Relaxed structures from a DFT study of these cases:
- an O vacancy with added N near the interface of amorphous HfO2 on amorphous InGa3Zn2O8
- an O vacancy near the interface of amorphous HfO2 on amorphous InGa3Zn2O8

They can include metastable forms and reference structures, such as a clean host or a free molecule. Learned potentials proposed many of the starting structures, and made any amorphous part.

A periodic cell (Ga30Hf40In10NO159Zn20, charge +1), relaxed in r2SCAN:
260
Lattice="11 0 0 0 11 0 0 0 25.96" pbc="T T T"
N 7.976 1.048 0.025
O 6.334 8.609 0.204
O 0.704 1.292 0.264
Ga 1.808 9.318 0.547
O 4.265 0.005 0.617
Ga 0.795 4.492 0.692
O 4.541 5.773 0.758
O 0.506 8.043 0.838
Zn 4.509 1.969 0.935
In 9.401 2.385 0.949
O 3.462 8.453 0.933
O 10.297 5.754 1.016
Zn 6.853 0.808 1.605
O 7.196 5.857 1.722
O 1.888 5.563 1.805
Zn 7.099 7.949 1.914
In 9.862 9.866 1.868
O 1.125 10.33 1.939
Ga 1.127 1.3 2.106
O 6.121 2.611 2.125
Zn 5.704 4.6 2.075
Ga 4.421 9.768 2.078
O 3.023 1.968 2.2
O 0.67 3.283 2.269
Ga 0.536 6.811 2.3
O 9.048 7.802 2.304
O 7.787 10.21 2.339
O 10.104 0.98 2.393
O 8.828 3.656 2.533
Ga 8.906 5.547 2.541
In 3.482 6.773 2.535
Zn 2.741 3.762 2.849
O 5.59 0.105 2.949
O 5.244 8.08 2.895
O 1.711 7.885 3.206
O 4.298 4.878 3.428
O 3.354 10.085 3.549
Zn 7.509 2.797 3.63
O 10.588 5.841 3.596
Zn 3.933 0.967 3.718
Ga 1.498 9.682 3.773
Ga 0.254 4.147 3.916
O 10.366 9.643 4.026
O 1.247 0.78 4.109
Ga 6.945 10.534 4.127
O 8.175 6.031 4.271
In 10.16 0.825 4.534
In 9.117 7.922 4.481
O 1.958 4.259 4.649
Ga 5.495 7.889 4.746
O 7.154 8.813 4.744
O 8.065 0.997 4.769
O 3.447 6.882 4.883
O 10.318 3.003 5.003
O 6.619 3.534 5.11
Ga 3.534 5.065 5.23
O 3.71 1.957 5.29
Ga 7.225 5.178 5.543
O 1.645 9.35 5.648
O 5.949 0.116 5.749
O 5.854 6.375 5.707
In 1.939 1.233 6.067
Ga 2.764 8.026 6.131
Zn 5.082 2.887 6.169
O 4.594 8.65 6.347
O 9.764 7.899 6.455
O 10.85 0.353 6.583
Ga 7.399 0.986 6.597
Zn 0.02 9.331 6.709
Ga 10.505 3.429 6.784
O 4.124 4.497 6.891
Ga 4.812 10.386 6.974
O 1.115 2.691 7.32
O 7.954 5.181 7.261
O 10.572 5.179 7.254
O 3.122 0.019 7.4
Zn 5.665 7.191 7.413
O 6.343 2.223 7.514
O 9.147 2.369 7.541
Ga 9.149 6.604 7.605
O 2.092 7.395 7.721
O 8.341 10.757 7.689
Ga 9.893 0.705 8.173
O 7.419 7.631 8.206
Zn 0.966 5.867 8.271
O 5.819 10.421 8.514
In 7.713 3.563 8.626
O 0.478 9.776 8.655
Ga 4.235 4.63 8.818
Ga 7.474 9.419 8.788
O 4.582 6.619 8.909
Ga 2.268 10.313 8.886
Zn 1.802 2.632 9.032
Zn 5.495 1.458 9.129
O 3.829 2.811 9.165
O 10.225 6.886 9.204
Ga 2.882 7.36 9.461
O 6.058 4.585 9.605
O 2.399 5.426 9.601
O 3.504 9.145 9.605
O 1.994 0.749 9.969
O 9.915 1.004 10.014
O 7.178 2.013 10.044
Ga 10.754 8.678 9.989
O 8.967 9.332 10.068
In 6.364 6.629 10.173
O 8.875 4.142 10.422
O 6.452 8.835 10.439
O 1.366 7.807 10.604
Ga 9.58 5.851 10.66
Ga 4.895 9.85 10.68
O 4.883 0.673 10.762
O 1.169 3.114 10.768
Ga 8.316 0.916 10.995
Zn 0.502 0.43 11.104
In 3.349 1.979 11.214
O 8.182 6.86 11.172
Ga 1.864 4.782 11.422
Zn 7.201 3.477 11.499
Ga 7.989 8.807 11.638
O 3.578 4.024 11.674
O 10.992 5.301 11.681
O 0.085 9.591 11.833
O 5.112 6.708 11.865
In 10.268 3.133 12.002
O 7.723 10.659 12.194
O 4.608 9.418 12.433
O 8.327 2.1 12.47
Ga 4.749 5.08 12.525
Ga 1.145 8.033 12.486
O 10.986 1.28 12.786
O 2.123 6.312 12.827
O 2.843 0.931 12.937
O 6.248 4.127 12.961
Zn 5.732 8.046 13.203
O 1.301 3.711 13.329
O 7.629 8.236 13.343
O 10.603 7.401 13.402
Zn 10.372 10.412 13.442
Zn 3.467 10.213 13.655
O 9.715 4.182 13.8
Hf 0.254 5.508 13.867
O 2.127 8.626 14.039
Hf 7.4 0.802 14.076
Hf 1.554 1.925 14.096
O 4.304 5.25 14.368
Zn 8.95 7.472 14.548
O 5.709 2.02 14.692
Hf 3.173 6.922 14.715
O 8.921 10.68 14.71
Hf 5.739 4.014 15.035
O 4.923 7.946 14.958
O 0.536 10.807 15.034
O 8.443 2.135 15.316
O 6.121 10.616 15.277
O 1.654 5.668 15.373
O 3.008 2.435 15.501
O 3.303 10.57 15.546
O 7.317 5.071 15.577
O 10.06 5.956 15.6
O 0.372 2.212 15.739
Hf 9.118 4.092 15.794
Hf 9.925 0.854 16.089
Hf 4.584 1.005 16.114
O 7.941 7.923 16.138
Hf 1.549 9.467 16.159
Hf 6.146 8.87 16.446
O 2.686 7.683 16.601
O 10.976 8.113 16.702
O 5.396 3.925 17.022
Hf 1.798 3.001 17.149
O 10.931 4.129 17.055
Hf 0.667 6.21 17.085
O 5.446 7.172 17.544
O 10.101 10.387 17.483
O 5.911 1.202 17.626
O 8.409 4.267 17.703
Hf 9.114 8.498 17.746
Hf 6.814 5.612 17.81
O 9.483 1.836 17.866
O 3.459 1.89 17.901
O 7.469 9.698 17.92
O 2.123 10.109 17.893
O 2.153 4.833 18.028
O 4.923 9.696 17.961
Hf 3.653 8.073 18.444
O 0.996 1.787 18.551
O 8.21 6.845 18.668
Hf 5.237 2.842 18.818
Hf 10.013 3.646 18.889
O 10.72 5.771 18.907
O 1.62 7.515 18.995
Hf 10.046 0.424 19.233
Hf 6.369 10.939 19.234
Hf 2.631 0.511 19.322
O 6.033 4.766 19.427
O 10.098 8.454 19.561
O 3.796 6.457 19.699
O 6.873 2.09 19.818
Hf 1.736 5.627 19.943
O 4.58 0.936 19.999
O 3.211 9.409 20.102
O 8.341 10.806 20.12
O 8.798 4.522 20.241
O 0.737 10.791 20.176
O 0.678 3.907 20.323
Hf 9.433 6.492 20.437
O 9.797 2.084 20.46
O 4.141 3.453 20.456
Hf 0.941 8.776 20.54
O 6.116 9.759 20.963
O 2.301 1.633 21.12
Hf 4.686 5.328 21.208
Hf 7.581 3.264 21.296
O 0.366 6.801 21.289
O 8.027 7.688 21.303
Hf 0.488 2.295 21.527
O 2.607 5.607 21.784
Hf 8.109 9.621 21.778
Hf 4.329 9.04 21.862
Hf 4.133 2.022 22.01
O 6.576 4.891 22.006
O 5.274 7.182 22.017
O 10.27 9.478 21.97
O 2.237 8.446 22.191
O 9.058 5.681 22.437
O 6.137 2.16 22.505
O 4.116 10.956 22.496
Hf 7.216 6.656 22.922
O 8.586 2.838 22.997
O 4.172 4.013 22.955
O 0.362 3.491 23.113
Hf 1.565 6.763 23.134
O 0.411 0.927 23.222
O 7.197 8.697 23.489
O 8.661 10.764 23.481
Hf 10.654 10.157 23.786
Hf 9.616 4.425 23.927
O 3.12 1.733 24.007
O 0.265 8.225 24.04
O 4.341 8.931 24.03
Hf 6.966 2.227 24.403
O 0.184 5.801 24.424
O 5.808 6.031 24.503
O 3.103 6.456 24.465
Hf 3.832 10.859 24.53
O 5.972 0.317 24.561
Hf 1.227 2.241 24.628
O 8.47 6.476 24.731
Hf 4.029 4.566 24.839
O 1.892 10.191 24.912
Hf 7.457 10.001 25.037
O 8.022 3.835 25.212
O 5.318 3.045 25.419
Hf 10.178 7.278 25.443
Hf 4.7 7.516 25.396
O 10.61 3.455 25.57
O 2.27 3.843 25.565
O 9.456 9.41 25.633
Zn 7.175 5.443 25.827

A periodic cell (Ga30Hf40In10NO159Zn20, charge +1), relaxed in r2SCAN:
260
Lattice="11 0 0 0 11 0 0 0 25.96" pbc="T T T"
N 8.13 1.215 0.192
Ga 0.898 4.806 0.239
O 6.325 8.526 0.169
O 0.62 1.297 0.318
O 4.276 0.06 0.632
Ga 1.825 9.34 0.561
O 4.529 5.789 0.763
O 8.122 10.795 0.824
Zn 4.382 2.046 0.879
O 0.397 8.161 0.871
O 3.481 8.479 0.902
O 10.167 5.894 1.038
In 9.659 2.478 1.087
Zn 6.705 1.208 1.524
O 1.808 5.599 1.652
O 7.189 5.794 1.689
In 9.939 9.907 1.828
Zn 6.964 7.775 1.871
O 1.188 10.365 1.969
Zn 5.614 4.638 2.114
Ga 4.537 9.799 2.05
Ga 1.122 1.324 2.166
O 2.957 2.037 2.173
O 5.831 2.701 2.339
O 0.571 3.224 2.345
Ga 0.481 6.809 2.28
O 8.797 8.188 2.298
O 10.077 0.932 2.489
In 3.444 6.806 2.493
O 8.761 3.631 2.597
Ga 8.868 5.487 2.553
Zn 2.581 3.864 2.756
O 5.991 10.87 2.756
O 5.22 8.043 2.889
O 1.705 7.886 3.152
O 4.159 4.95 3.406
O 3.469 10.158 3.522
O 10.526 5.856 3.579
Zn 3.747 1.065 3.707
Zn 7.414 2.806 3.675
Ga 1.577 9.696 3.774
Ga 0.164 4.135 3.933
O 10.363 9.66 4.03
O 1.288 0.771 4.146
O 8.097 6.136 4.202
Ga 6.741 10.655 4.392
In 9.023 8.031 4.462
In 10.153 0.809 4.591
O 1.867 4.345 4.618
O 8.026 1.008 4.814
Ga 5.417 7.905 4.753
O 7.063 8.91 4.772
O 3.456 6.949 4.911
O 10.259 2.998 5.05
O 6.592 3.617 5.14
Ga 3.447 5.104 5.212
O 3.667 2.054 5.287
Ga 7.225 5.25 5.538
O 1.656 9.352 5.627
O 5.87 6.445 5.74
O 5.858 0.299 5.875
In 1.925 1.301 6.111
Zn 5.054 2.956 6.192
Ga 2.77 8.055 6.189
O 9.731 7.929 6.424
O 4.582 8.72 6.377
O 10.85 0.359 6.594
Ga 7.446 1.129 6.702
Zn 0.024 9.329 6.686
Ga 10.442 3.451 6.822
O 4.049 4.561 6.875
Ga 4.772 10.432 7.069
O 7.971 5.216 7.244
O 10.556 5.2 7.282
O 3.071 0.058 7.422
O 1.044 2.708 7.362
Zn 5.664 7.256 7.438
O 9.081 2.344 7.54
O 6.317 2.326 7.552
Ga 9.135 6.656 7.612
O 8.33 10.78 7.706
O 2.041 7.451 7.75
Ga 9.912 0.674 8.208
O 7.422 7.669 8.219
Zn 0.941 5.896 8.307
O 5.822 10.454 8.554
In 7.683 3.628 8.652
O 0.422 9.832 8.658
Ga 4.2 4.684 8.806
Ga 7.457 9.452 8.817
O 4.553 6.675 8.905
Ga 2.222 10.354 8.914
Zn 1.777 2.687 9.059
Zn 5.484 1.524 9.162
O 3.782 2.873 9.154
O 10.215 6.936 9.208
Ga 2.865 7.409 9.48
O 6.019 4.641 9.582
O 2.381 5.473 9.619
O 3.487 9.196 9.588
O 1.963 0.793 9.988
O 9.917 1.038 10.035
Ga 10.727 8.721 10.008
O 7.186 2.067 10.065
O 8.944 9.379 10.096
In 6.339 6.663 10.188
O 8.867 4.186 10.42
O 6.425 8.859 10.456
O 1.351 7.862 10.608
Ga 9.566 5.892 10.667
Ga 4.871 9.892 10.707
O 4.871 0.71 10.78
O 1.129 3.161 10.787
Ga 8.305 0.945 10.998
Zn 0.496 0.472 11.15
In 3.352 2.004 11.208
O 8.166 6.894 11.169
Ga 1.854 4.82 11.437
Zn 7.227 3.489 11.531
O 3.558 4.036 11.686
O 10.976 5.348 11.69
Ga 7.954 8.834 11.659
O 0.076 9.624 11.84
O 5.093 6.703 11.868
In 10.268 3.154 12.006
O 7.683 10.7 12.195
O 4.527 9.38 12.415
O 8.357 2.115 12.485
Ga 4.755 5.076 12.516
Ga 1.145 8.065 12.492
O 10.998 1.307 12.839
O 2.113 6.343 12.816
O 2.839 0.963 12.936
O 6.25 4.129 12.975
Zn 5.709 8.066 13.201
O 1.304 3.762 13.337
O 10.6 7.441 13.414
O 7.605 8.274 13.357
Zn 10.365 10.411 13.457
Zn 3.456 10.235 13.648
O 9.714 4.203 13.797
Hf 0.241 5.545 13.867
Hf 7.414 0.81 14.069
Hf 1.588 1.986 14.085
O 2.12 8.632 14.057
O 4.293 5.245 14.358
Zn 8.936 7.508 14.514
O 5.733 2.019 14.687
Hf 3.182 6.927 14.695
O 8.905 10.669 14.72
Hf 5.714 4.008 15.036
O 4.924 7.941 14.971
O 0.49 10.724 15.057
O 8.486 2.135 15.319
O 6.119 10.614 15.272
O 1.661 5.681 15.355
O 3.064 2.477 15.495
O 3.287 10.594 15.543
O 7.301 5.063 15.594
O 10.068 5.956 15.612
O 0.456 2.122 15.768
Hf 9.111 4.101 15.78
Hf 9.941 0.826 16.09
Hf 4.605 0.99 16.099
O 7.959 7.899 16.132
Hf 1.565 9.444 16.151
Hf 6.168 8.854 16.415
O 2.711 7.662 16.597
O 0 8.094 16.715
O 5.401 3.905 17.027
O 10.952 4.089 17.021
Hf 0.687 6.189 17.067
Hf 1.834 2.963 17.151
O 5.482 7.159 17.545
O 10.098 10.365 17.5
O 5.939 1.179 17.615
O 8.432 4.239 17.701
Hf 9.136 8.47 17.731
Hf 6.842 5.596 17.794
O 3.481 1.841 17.892
O 9.516 1.809 17.876
O 4.94 9.682 17.938
O 7.484 9.669 17.906
O 2.132 10.078 17.906
O 2.18 4.795 18.011
Hf 3.693 8.046 18.422
O 1.022 1.769 18.588
O 8.25 6.811 18.65
Hf 5.267 2.812 18.798
Hf 10.05 3.616 18.866
O 10.76 5.725 18.893
O 1.66 7.473 18.977
Hf 10.077 0.401 19.24
Hf 6.391 10.9 19.2
Hf 2.651 0.474 19.319
O 6.059 4.737 19.415
O 10.142 8.399 19.542
O 3.838 6.423 19.673
O 6.902 2.049 19.801
Hf 1.784 5.584 19.918
O 4.606 0.898 20.001
O 3.249 9.374 20.094
O 8.364 10.764 20.101
O 8.832 4.491 20.227
O 0.763 10.751 20.189
O 0.706 3.882 20.334
O 4.159 3.407 20.422
Hf 9.486 6.452 20.414
O 9.81 2.063 20.477
Hf 0.984 8.729 20.495
O 6.14 9.7 20.929
O 2.328 1.586 21.146
Hf 4.744 5.282 21.152
Hf 7.652 3.193 21.262
O 0.426 6.763 21.268
O 8.046 7.608 21.272
Hf 0.521 2.279 21.533
Hf 8.11 9.56 21.735
O 2.664 5.551 21.751
Hf 4.372 8.994 21.851
O 10.261 9.406 21.927
Hf 4.182 1.963 21.974
O 6.641 4.824 21.976
O 5.306 7.118 22.011
O 2.3 8.399 22.165
O 9.174 5.642 22.432
O 6.206 2.106 22.501
O 4.19 10.915 22.506
O 4.239 3.937 22.902
Hf 7.264 6.574 22.888
O 8.662 2.789 22.981
O 0.428 3.467 23.138
Hf 1.644 6.728 23.081
O 0.4 0.906 23.237
O 8.611 10.754 23.402
O 7.212 8.58 23.451
Hf 10.66 10.089 23.712
Hf 9.636 4.353 23.912
O 3.148 1.675 24.017
O 0.347 8.152 23.969
O 4.36 8.894 24.022
Hf 7.054 2.109 24.359
O 3.156 6.383 24.421
O 5.846 5.95 24.502
Hf 3.88 10.821 24.538
O 6.057 0.272 24.623
O 0.351 5.767 24.583
Hf 1.25 2.167 24.652
O 8.524 6.353 24.695
Hf 4.14 4.5 24.752
O 1.918 10.209 24.922
Hf 7.472 9.884 24.972
O 8.076 3.72 25.207
O 9.511 9.282 25.337
O 5.393 2.988 25.403
Hf 10.165 7.313 25.385
Hf 4.705 7.454 25.378
O 2.37 3.793 25.496
O 10.692 3.515 25.566
Zn 7.221 5.326 25.807

A periodic cell (Ga30Hf40In10NO159Zn20, charge +4, net moment 1 μB), relaxed in r2SCAN:
260
Lattice="11 0 0 0 11 0 0 0 25.96" pbc="T T T"
N 8.458 1.27 0.027
Ga 1.188 4.816 0.02
O 0.732 1.319 0.43
O 5.981 8.777 0.396
Ga 1.68 9.301 0.494
O 4.215 0.018 0.651
O 8.035 0.297 0.688
Zn 4.094 2.411 0.8
O 4.401 5.74 0.787
O 0.24 8.123 0.754
O 9.744 6.023 0.923
O 3.266 8.393 0.908
Zn 6.005 0.824 1.132
In 9.955 2.561 1.311
O 1.63 5.624 1.538
O 7.058 5.768 1.675
In 9.963 9.81 1.839
Zn 6.851 7.726 1.879
O 5.838 2.594 2.022
Ga 4.444 9.567 2.009
O 1.145 10.277 1.97
Zn 5.531 4.586 2.069
Ga 0.295 6.766 2.121
Ga 1.289 1.205 2.253
O 3.078 1.849 2.304
O 8.578 8.358 2.372
O 9.896 0.809 2.461
O 0.659 3.048 2.524
O 8.642 3.567 2.523
Ga 8.742 5.412 2.537
In 3.247 6.612 2.556
O 5.812 10.808 2.821
O 5.09 7.874 2.87
O 1.514 7.752 3.134
O 10.451 5.733 3.434
Zn 7.239 2.657 3.468
O 4.175 4.853 3.5
O 3.389 9.926 3.517
Zn 2.931 3.285 3.568
Zn 4.033 0.721 3.736
Ga 1.486 9.539 3.786
Ga 0.276 4.157 3.965
O 1.235 0.653 4.142
O 10.366 9.572 4.056
O 8.037 6.096 4.184
Ga 6.733 10.556 4.385
In 8.944 7.997 4.468
In 10.113 0.788 4.551
Ga 5.299 7.825 4.731
O 7.983 0.92 4.784
O 1.901 4.417 4.807
O 6.951 8.811 4.811
O 3.375 6.985 4.891
O 10.3 2.982 5.02
O 6.532 3.498 5.011
O 3.614 2.013 5.1
Ga 3.56 5.204 5.337
Ga 7.15 5.137 5.46
O 5.723 6.292 5.678
O 1.626 9.336 5.667
O 5.777 0.261 5.824
In 1.899 1.156 6.076
Zn 5.015 2.862 6.142
Ga 2.729 8.049 6.242
O 9.681 7.854 6.42
O 4.561 8.632 6.422
O 10.795 0.305 6.564
Ga 7.419 1.103 6.645
Zn 10.946 9.285 6.654
Ga 10.465 3.371 6.797
O 4.075 4.456 6.929
Ga 4.782 10.351 7.071
O 7.904 5.158 7.171
O 1.062 2.602 7.332
O 3.096 0.031 7.412
O 10.514 5.102 7.356
Zn 5.671 7.136 7.397
O 6.29 2.286 7.512
O 9.056 2.299 7.498
Ga 9.123 6.55 7.589
O 8.289 10.73 7.639
O 2.037 7.344 7.766
Ga 9.862 0.634 8.17
O 7.393 7.575 8.235
Zn 0.938 5.801 8.327
In 7.688 3.59 8.613
O 0.445 9.766 8.622
O 5.817 10.397 8.56
Ga 7.456 9.394 8.746
Ga 4.211 4.621 8.854
O 4.563 6.599 8.903
Ga 2.226 10.305 8.895
Zn 1.776 2.619 9.04
Zn 5.475 1.497 9.145
O 3.79 2.817 9.181
O 10.176 6.885 9.222
Ga 2.87 7.344 9.485
O 6.055 4.589 9.647
O 2.388 5.417 9.646
O 3.491 9.138 9.564
O 1.973 0.733 9.982
O 9.895 0.991 9.996
O 7.19 2.034 10.031
Ga 10.753 8.669 9.97
O 8.966 9.339 9.998
In 6.341 6.637 10.177
O 8.846 4.191 10.424
O 6.448 8.821 10.446
O 1.353 7.813 10.614
Ga 4.883 9.864 10.649
Ga 9.586 5.868 10.696
O 4.9 0.677 10.781
O 1.116 3.109 10.763
Ga 8.306 0.94 10.99
Zn 0.471 0.438 11.102
In 3.349 1.943 11.208
O 8.183 6.914 11.249
Ga 1.861 4.738 11.441
Zn 7.167 3.492 11.462
Ga 8.002 8.888 11.557
O 3.575 3.976 11.705
O 10.985 5.301 11.713
O 5.081 6.652 11.848
O 0.052 9.581 11.84
In 10.241 3.155 12.019
O 7.794 10.644 12.216
O 4.585 9.369 12.382
O 8.299 2.113 12.479
Ga 4.748 5.03 12.538
Ga 1.15 8.037 12.491
O 10.955 1.295 12.783
O 2.142 6.313 12.845
O 2.811 0.914 12.93
O 6.313 4.178 12.981
Zn 5.68 7.998 13.132
O 7.656 8.01 13.211
O 1.315 3.711 13.31
O 10.625 7.376 13.416
Zn 10.375 10.444 13.438
Zn 3.494 10.212 13.604
O 9.733 4.188 13.867
Hf 0.301 5.483 13.883
Hf 7.427 0.872 14.082
Hf 1.536 1.911 14.08
O 2.127 8.623 14.058
O 4.359 5.236 14.396
Zn 9.065 7.413 14.567
O 5.728 2.071 14.711
Hf 3.208 6.907 14.7
O 8.941 10.717 14.717
O 4.973 7.932 14.93
Hf 5.856 4.059 15.026
O 0.588 10.89 15.039
O 6.138 10.637 15.211
O 8.434 2.171 15.355
O 1.722 5.629 15.382
O 2.986 2.381 15.5
O 3.358 10.543 15.511
O 0.317 2.329 15.7
O 7.431 5.095 15.665
O 10.148 5.946 15.658
Hf 9.236 4.068 15.882
O 8.004 8.016 16.012
Hf 9.955 0.905 16.077
Hf 4.599 1.005 16.084
Hf 1.618 9.5 16.105
Hf 6.172 8.904 16.371
O 2.725 7.668 16.598
O 0.042 8.151 16.645
Hf 1.845 3.023 17.135
O 5.477 4.038 17.052
O 0.015 4.151 17.14
Hf 0.777 6.258 17.068
O 5.539 7.225 17.546
O 10.182 10.445 17.464
O 5.972 1.256 17.571
Hf 9.185 8.596 17.612
O 8.505 4.344 17.837
Hf 6.851 5.626 17.785
O 7.533 9.769 17.8
O 3.533 1.905 17.88
O 9.559 1.905 17.87
O 4.967 9.761 17.877
O 2.216 10.071 17.886
O 2.25 4.843 18.026
Hf 3.724 8.116 18.423
O 1.078 1.774 18.53
O 8.281 6.955 18.589
Hf 5.311 2.865 18.772
O 10.837 5.801 18.901
Hf 10.105 3.706 18.959
O 1.701 7.542 19.005
Hf 6.438 10.956 19.125
Hf 10.122 0.473 19.217
Hf 2.708 0.504 19.268
O 6.193 4.767 19.497
O 10.171 8.532 19.465
O 3.893 6.457 19.651
O 6.953 2.148 19.785
Hf 1.835 5.639 19.916
O 4.665 0.94 19.99
O 3.305 9.425 20.114
O 0.818 10.817 20.148
O 8.385 10.836 20.054
Hf 9.514 6.683 20.22
O 0.804 3.904 20.344
O 4.188 3.45 20.381
O 9.889 2.126 20.462
O 9.03 4.683 20.513
Hf 1.04 8.823 20.515
O 6.169 9.652 20.736
O 2.388 1.558 21.14
Hf 4.78 5.317 21.128
Hf 7.635 3.357 21.231
O 0.381 6.843 21.286
Hf 0.602 2.294 21.528
O 8.231 7.612 21.509
Hf 8.106 9.634 21.673
O 2.682 5.65 21.756
Hf 4.225 1.96 21.922
Hf 4.47 9.05 21.866
O 10.279 9.539 21.865
O 5.258 7.134 22.028
O 6.706 4.973 22.07
O 2.301 8.495 22.184
O 6.248 2.183 22.47
O 4.419 10.94 22.57
O 4.258 3.947 22.82
O 8.685 2.84 22.922
Hf 7.104 6.781 23.037
Hf 1.607 6.819 23.058
O 0.364 0.922 23.241
O 0.575 3.428 23.176
O 6.755 8.897 23.193
O 8.573 10.647 23.433
O 9.039 5.959 23.569
Hf 10.61 10.124 23.709
O 0.225 8.192 23.946
O 3.176 1.623 23.963
Hf 9.766 4.189 23.991
O 4.241 8.864 24.083
Hf 7.017 2.214 24.298
O 3.089 6.358 24.446
Hf 4.205 4.56 24.641
O 0.396 5.778 24.587
O 5.803 6 24.579
Hf 3.889 10.799 24.573
Hf 1.321 2.034 24.674
O 6.179 0.373 24.89
Hf 7.428 9.598 24.944
O 1.87 10.296 24.917
O 7.89 7.521 25.013
O 8.093 3.798 25.184
Hf 9.926 7.277 25.243
O 5.395 3.031 25.29
O 2.572 3.634 25.538
Hf 4.529 7.458 25.506
O 9.477 9.489 25.502
O 10.829 3.515 25.627
Zn 7.327 5.443 25.785
